Relaxed surfaces of PbTa7O19 (C2)

Miller indices refer to the conventional cell with roughly a = 20.3 Å, b = 11.1 Å, c = 6.1 Å, beta = 95.7°. A slab's termination, or an adsorbate's site, needn't be the most stable one. Unless it was free, the lattice is the bulk crystal's, which may come from another functional.

A (100) slab (38 O, 2 Pb and 14 Ta atoms), relaxed in r2SCAN with the first 16 atoms held:
54
Lattice="6.0877 0 0 0 11.0957 0 0 0 25.0689" pbc="T T F"
O 0.42 3.797 10.126
O 2.985 4.768 10.115
O 5.629 7.903 10.13
O 3.423 9.665 10.134
O 2.555 1.91 10.151
O 0.146 10.664 10.159
Pb 2.016 0.024 11.288
Ta 2.016 3.559 11.288
Pb 5.06 5.464 11.288
Ta 5.06 9.29 11.288
O 1.476 1.91 12.424
O 3.612 3.797 12.45
O 4.491 7.903 12.445
O 0.609 9.665 12.441
O 3.886 10.664 12.416
O 1.047 4.768 12.46
O 2.739 1.837 6.008
O 2.827 9.289 6.059
O 3.544 5.384 6.26
O 5.278 9.25 7.404
Ta 2.726 1.91 7.712
O 1.789 3.857 7.719
Ta 3.201 9.467 7.715
O 1.991 0.019 7.926
Ta 3.137 5.538 7.914
O 1.391 6.482 7.895
O 4.344 0.303 7.966
O 4.263 3.157 8.043
O 0.477 1.762 8.074
O 3.851 7.492 8.142
Ta 6.066 3.663 8.336
Ta 5.95 7.543 8.278
Ta 0.102 10.824 8.259
O 5.248 5.519 8.45
O 1.254 8.949 8.415
O 4.87 5.519 14.127
Ta 4.051 3.664 14.239
O 2.776 8.951 14.164
Ta 4.166 7.544 14.297
Ta 3.928 10.827 14.315
O 0.179 7.492 14.441
O 3.564 1.764 14.504
O 5.862 3.17 14.534
O 2.036 0.025 14.624
O 5.774 0.304 14.612
Ta 0.89 5.537 14.664
O 2.639 6.481 14.678
Ta 1.304 1.913 14.86
O 2.244 3.859 14.859
Ta 0.827 9.474 14.859
O 4.84 9.253 15.167
O 0.488 5.385 16.319
O 1.205 9.308 16.515
O 1.296 1.827 16.563

A (100) slab with H added as an adsorbate (1 H, 38 O, 2 Pb and 14 Ta atoms, net moment 1 μB), relaxed in r2SCAN with the first 19 atoms held:
55
Lattice="6.0877 0 0 0 11.0957 0 0 0 25.0689" pbc="T T F"
O 2.739 1.837 6.007
O 2.827 9.289 6.058
O 3.544 5.384 6.258
O 5.278 9.25 7.402
Ta 2.726 1.91 7.71
O 1.789 3.857 7.718
Ta 3.201 9.467 7.714
O 1.991 0.019 7.925
Ta 3.137 5.538 7.913
O 1.391 6.482 7.893
O 4.344 0.303 7.965
O 4.263 3.157 8.042
O 0.477 1.762 8.072
O 3.851 7.492 8.141
Ta 6.066 3.663 8.335
Ta 5.95 7.543 8.277
Ta 0.102 10.824 8.258
O 5.248 5.519 8.448
O 1.254 8.949 8.414
O 2.462 1.989 10.103
O 2.939 4.795 10.095
O 5.784 7.819 10.145
O 0.006 10.688 10.113
O 0.303 3.66 10.174
O 3.598 9.692 10.212
Ta 2.087 3.552 11.224
Pb 5.133 5.481 11.222
Pb 2.1 0.07 11.27
Ta 5.14 9.292 11.286
O 3.915 3.531 12.214
O 4.414 7.792 12.391
O 0.533 9.647 12.45
O 1.187 4.769 12.47
O 4.182 10.704 12.536
O 1.667 2 12.651
Ta 4.233 3.575 14.033
O 4.963 5.437 14.003
Ta 4.282 7.503 14.226
O 2.888 8.961 14.161
O 5.995 3.002 14.408
O 0.298 7.42 14.365
Ta 4.096 10.799 14.369
O 3.696 1.701 14.499
Ta 1.057 5.513 14.519
Ta 1.469 1.83 14.65
O 2.43 3.825 14.637
O 5.985 0.263 14.693
O 2.761 6.472 14.69
Ta 0.977 9.407 14.875
O 2.208 11.081 14.894
O 4.992 9.183 15.134
O 0.625 5.13 16.151
O 1.462 2.199 16.489
O 1.273 9.114 16.533
H 1.295 3.066 16.888

A (100) slab with H added as an adsorbate (1 H, 38 O, 2 Pb and 14 Ta atoms, net moment 1 μB), relaxed in r2SCAN with the first 19 atoms held:
55
Lattice="6.0877 0 0 0 11.0957 0 0 0 25.0689" pbc="T T F"
O 2.739 1.837 6.007
O 2.827 9.289 6.058
O 3.544 5.384 6.258
O 5.278 9.25 7.402
Ta 2.726 1.91 7.71
O 1.789 3.857 7.718
Ta 3.201 9.467 7.714
O 1.991 0.019 7.925
Ta 3.137 5.538 7.913
O 1.391 6.482 7.893
O 4.344 0.303 7.965
O 4.263 3.157 8.042
O 0.477 1.762 8.072
O 3.851 7.492 8.141
Ta 6.066 3.663 8.335
Ta 5.95 7.543 8.277
Ta 0.102 10.824 8.258
O 5.248 5.519 8.448
O 1.254 8.949 8.414
O 2.483 2.012 10.041
O 2.951 4.794 10.107
O 5.773 7.818 10.139
O 0.007 10.682 10.118
O 0.295 3.667 10.181
O 3.586 9.703 10.225
Pb 5.003 5.466 11.142
Ta 2.071 3.46 11.202
Pb 2.09 0.073 11.329
Ta 5.141 9.295 11.288
O 3.9 3.506 12.212
O 4.4 7.765 12.372
O 1.659 1.99 12.534
O 1.199 4.781 12.532
O 0.515 9.615 12.47
O 4.173 10.662 12.566
Ta 4.206 3.502 14.035
O 4.927 5.392 14.06
Ta 4.255 7.439 14.184
O 2.862 8.891 14.19
O 0.277 7.325 14.342
O 6.004 3.036 14.405
Ta 1.022 5.44 14.378
Ta 4.079 10.739 14.404
O 3.693 1.668 14.547
O 2.679 6.39 14.515
O 2.414 3.788 14.674
O 5.931 0.202 14.775
Ta 1.461 1.842 14.864
Ta 0.962 9.38 14.875
O 2.184 11.038 14.851
O 4.982 9.092 15.104
O 0.67 5.067 16.19
O 1.247 9.054 16.528
O 1.412 2.107 16.566
H 0.849 4.239 16.661

A (100) slab with H added as an adsorbate (1 H, 38 O, 2 Pb and 14 Ta atoms, net moment 1 μB), relaxed in r2SCAN with the first 19 atoms held:
55
Lattice="6.0877 0 0 0 11.0957 0 0 0 25.0689" pbc="T T F"
O 2.739 1.837 6.007
O 2.827 9.289 6.058
O 3.544 5.384 6.258
O 5.278 9.25 7.402
Ta 2.726 1.91 7.71
O 1.789 3.857 7.718
Ta 3.201 9.467 7.714
O 1.991 0.019 7.925
Ta 3.137 5.538 7.913
O 1.391 6.482 7.893
O 4.344 0.303 7.965
O 4.263 3.157 8.042
O 0.477 1.762 8.072
O 3.851 7.492 8.141
Ta 6.066 3.663 8.335
Ta 5.95 7.543 8.277
Ta 0.102 10.824 8.258
O 5.248 5.519 8.448
O 1.254 8.949 8.414
O 2.461 1.989 10.099
O 2.937 4.795 10.091
O 5.786 7.818 10.145
O 0.006 10.687 10.113
O 0.304 3.66 10.174
O 3.6 9.69 10.215
Ta 2.091 3.549 11.217
Pb 5.141 5.482 11.223
Pb 2.103 0.065 11.271
Ta 5.145 9.29 11.29
O 3.921 3.524 12.2
O 4.42 7.79 12.397
O 1.19 4.77 12.467
O 0.539 9.642 12.451
O 4.184 10.699 12.543
O 1.676 1.989 12.648
Ta 4.243 3.57 14.019
O 4.967 5.43 13.996
Ta 4.288 7.498 14.232
O 2.893 8.961 14.169
O 6.001 2.986 14.372
O 0.301 7.41 14.377
Ta 4.103 10.795 14.377
O 3.7 1.698 14.502
Ta 1.069 5.501 14.508
Ta 1.48 1.822 14.649
O 2.438 3.823 14.611
O 5.995 0.254 14.698
O 2.766 6.467 14.696
Ta 0.986 9.402 14.888
O 2.219 11.078 14.93
O 4.998 9.179 15.137
O 0.633 5.082 16.134
O 1.443 2.258 16.472
O 1.275 9.099 16.544
H 1.253 3.153 16.803

A (100) slab (38 O, 2 Pb and 14 Ta atoms), relaxed in r2SCAN with the first 19 atoms held:
54
Lattice="6.0877 0 0 0 11.0957 0 0 0 25.0689" pbc="T T F"
O 2.739 1.837 6.007
O 2.827 9.289 6.058
O 3.544 5.384 6.258
O 5.278 9.25 7.402
Ta 2.726 1.91 7.71
O 1.789 3.857 7.718
Ta 3.201 9.467 7.714
O 1.991 0.019 7.925
Ta 3.137 5.538 7.913
O 1.391 6.482 7.893
O 4.344 0.303 7.965
O 4.263 3.157 8.042
O 0.477 1.762 8.072
O 3.851 7.492 8.141
Ta 6.066 3.663 8.335
Ta 5.95 7.543 8.277
Ta 0.102 10.824 8.258
O 5.248 5.519 8.448
O 1.254 8.949 8.414
O 2.501 1.865 10.076
O 2.979 4.703 10.092
O 5.709 7.908 10.126
O 0.033 10.744 10.12
O 0.323 3.63 10.168
O 3.496 9.82 10.333
Ta 2.108 3.479 11.24
Pb 2.11 0.112 11.328
Pb 5.149 5.401 11.287
Ta 5.143 9.357 11.329
O 3.913 3.488 12.279
O 0.648 9.756 12.338
O 4.492 7.864 12.422
O 1.672 1.819 12.517
O 1.214 4.645 12.46
O 4.173 10.72 12.588
O 4.988 5.423 13.993
Ta 4.24 3.534 14.113
O 2.895 8.927 14.198
Ta 4.293 7.483 14.257
O 0.318 7.419 14.365
O 6.032 3.064 14.498
Ta 4.091 10.768 14.451
O 3.722 1.694 14.6
Ta 1.044 5.475 14.592
O 2.436 3.806 14.744
O 2.774 6.431 14.666
O 5.952 0.207 14.801
O 2.207 11.053 14.884
Ta 1.492 1.864 14.966
Ta 0.984 9.392 14.958
O 4.989 9.134 15.198
O 0.596 5.281 16.231
O 1.306 9.09 16.599
O 1.463 1.953 16.665
